Relaxed surfaces of GaLuCs2O4 (P1)

Miller indices refer to the conventional cell with roughly a = 6.2 Å, b = 6.1 Å, c = 16.3 Å, alpha = 79.2°, beta = 90.0°, gamma = 120.2°. A slab's termination, or an adsorbate's site, needn't be the most stable one. Unless it was free, the lattice is the bulk crystal's, which may come from another functional.

A (001) slab (12 Cs, 6 Ga, 6 Lu and 24 O atoms), relaxed in r2SCAN with the first 20 atoms held:
48
Lattice="6.1596 0 0 -0.0039 10.6835 0 0 0 32.371" pbc="T T F"
Ga 6.126 0.009 12.817
Ga 3.045 5.35 12.817
Cs 3.103 1.753 13.018
Cs 0.021 7.094 13.018
O 5.923 0.18 14.627
O 2.842 5.522 14.627
Cs 0.094 3.501 14.842
Cs 3.172 8.843 14.842
Lu 6.15 0.021 16.701
Lu 3.068 5.363 16.701
O 4.733 4.317 17.251
O 1.651 9.659 17.251
O 0.136 1.818 17.687
O 1.525 4.438 17.697
O 3.213 7.159 17.687
O 4.603 9.78 17.697
Ga 6.135 3.581 18.19
Ga 3.054 8.922 18.19
Cs 3.115 1.795 18.597
Cs 0.033 7.137 18.597
Cs 3.08 1.759 8.739
O 5.313 3.385 9.391
Cs 3.335 5.523 9.408
O 2.928 9.684 9.402
Cs 6.103 10.334 9.458
Lu 6.044 3.54 11.287
Lu 3.022 8.985 11.307
O 1.665 4.473 11.954
O 3.178 6.99 11.971
O 0.113 1.654 12.062
O 4.685 9.796 12.169
O 4.609 4.421 12.514
O 1.471 9.723 12.453
O 5.829 3.729 20.038
O 2.649 8.864 20
Cs 3.152 5.498 20.182
Cs 0.137 0.183 20.321
Lu 3.196 9.132 21.907
Lu 0.052 3.822 22.034
O 2.868 0.495 22.076
O 5.208 8.606 22.099
O 2.053 3.427 22.456
Ga 3.257 2.123 22.582
Ga 0.253 7.429 22.611
O 5.853 5.749 22.758
O 1.955 7.773 22.956
O 4.839 2.699 23.106
Cs 3.28 5.438 24.251

A (001) slab (6 Cs, 3 Ga, 3 Lu and 12 O atoms), relaxed in r2SCAN with the first 8 atoms held:
24
Lattice="6.167 0 0 3.0781 5.3354 0 0 0 30.7384" pbc="T T F"
Lu 3.052 1.751 13.437
O 4.716 0.798 14.162
O 3.171 3.627 14.25
O 1.491 0.877 14.462
Ga 9.221 5.311 14.996
Cs 6.199 3.563 15.197
O 8.971 5.221 16.806
Cs 3.181 1.831 17.021
Lu 9.179 5.299 8.083
O 1.542 0.886 8.8
O 4.543 0.872 8.939
O 3.053 3.476 8.884
Ga 3.016 1.74 9.512
Cs 6.13 3.52 9.817
O 2.894 1.727 11.335
Cs 3.107 5.304 11.717
Lu 3.079 5.326 18.886
O 1.738 0.965 19.324
O 3.2 3.502 19.817
O 4.66 0.95 19.905
Ga 3.05 1.743 20.42
Cs 6.252 3.573 20.62
O 2.521 1.529 22.13
Cs 0.148 0.029 22.502

A (1-10) slab (12 Cs, 6 Ga, 6 Lu and 24 O atoms), relaxed in r2SCAN with the first 17 atoms held:
48
Lattice="6.1596 0 0 3.0263 16.085 0 0 0 27.8535" pbc="T T F"
Ga 6.073 14.439 11.77
O 4.191 10.069 11.854
Cs 2.928 1.674 12.21
Lu 3.062 5.245 12.525
O 3.18 7.325 12.557
O 7.436 9.665 12.627
Ga 3.025 9.152 12.966
Cs 2.934 13.842 13.501
O 5.913 14.748 13.577
Cs 6.079 3.299 14.145
O 3.056 4.317 14.353
Cs 6.111 8.089 14.75
O 3.441 9.369 14.755
Cs 6.045 11.887 15.084
O 3.259 1.529 15.535
Lu 6.059 15.535 15.469
Ga 3.056 3.31 15.901
Cs 6.005 15.075 8.112
O 8.869 15.182 8.394
Cs 2.979 8.883 9.373
O 6.614 9.873 9.568
Cs 2.82 12.599 9.633
Lu 9.117 16.065 10.159
O 6.462 2.077 10.421
Ga 6.151 3.711 10.917
Cs 6.043 7.313 10.991
O 4.477 14.939 11.026
O 7.429 15.557 11.222
Lu 6.145 10.686 11.349
O 4.591 4.403 11.395
O 6.584 12.718 11.5
O 1.3 4.717 11.586
O 7.577 14.517 16.449
O 3.305 12.136 16.475
O 4.357 15.003 16.535
Lu 3.051 10.085 16.641
Cs 3.012 6.546 16.674
Ga 3.031 13.856 16.685
O 1.487 3.741 16.754
O 4.443 3.938 16.934
O 7.283 9.506 17.137
Cs 5.884 1.196 17.768
Lu 6.148 4.596 17.909
O 6.334 6.743 17.93
Ga 6.046 8.483 17.914
O 4.403 9.112 17.861
O 6.188 3.507 19.562
Cs 3.004 3.366 19.842

A (100) slab (12 Cs, 6 Ga, 6 Lu and 24 O atoms), relaxed in r2SCAN with the first 18 atoms held:
48
Lattice="6.165 0 0 3.0683 16.0975 0 0 0 27.7808" pbc="T T F"
Ga 3.081 1.675 11.824
O 4.947 6.354 11.785
O 3.108 3.492 11.999
Cs 6.16 14.43 12.067
O 1.723 6.511 12.576
Lu 6.164 10.887 12.63
Ga 6.16 6.976 13.041
O 6.056 8.851 13.065
O 3.144 0.923 13.504
Cs 6.136 2.276 13.492
Cs 3.083 12.831 14.122
O 6.139 12.111 14.289
O 5.699 6.374 14.733
Cs 3.172 8.033 14.661
Cs 3.072 4.245 15.081
Lu 3.069 0.603 15.519
Ga 6.159 12.843 15.979
O 6.112 14.671 16.031
Cs 3.149 1.031 8.052
O 0.16 0.798 8.313
Cs 6.308 7.115 9.3
O 2.492 5.892 9.523
Cs 6.441 3.422 9.627
Lu 6.165 0.039 10.141
O 3.041 14.035 10.668
O 4.474 0.973 10.869
Cs 3.198 8.781 10.919
Ga 3.099 12.324 10.978
O 1.507 1.048 11.118
Lu 3.088 5.459 11.406
O 4.589 11.452 11.398
O 7.861 11.374 11.527
O 4.852 1.273 16.29
O 1.584 1.789 16.36
Cs 6.248 9.572 16.522
Lu 6.113 6.051 16.726
O 7.757 12.241 16.659
Ga 6.139 2.381 16.753
O 4.764 12.1 16.907
O 5.75 4.054 17.014
O 1.91 6.668 17.058
Cs 3.111 14.94 17.65
O 4.777 7.216 17.777
Ga 3.091 7.713 17.895
Lu 3.051 11.521 17.932
O 2.696 9.415 18.07
O 2.941 12.739 19.497
Cs 6.158 12.864 19.81
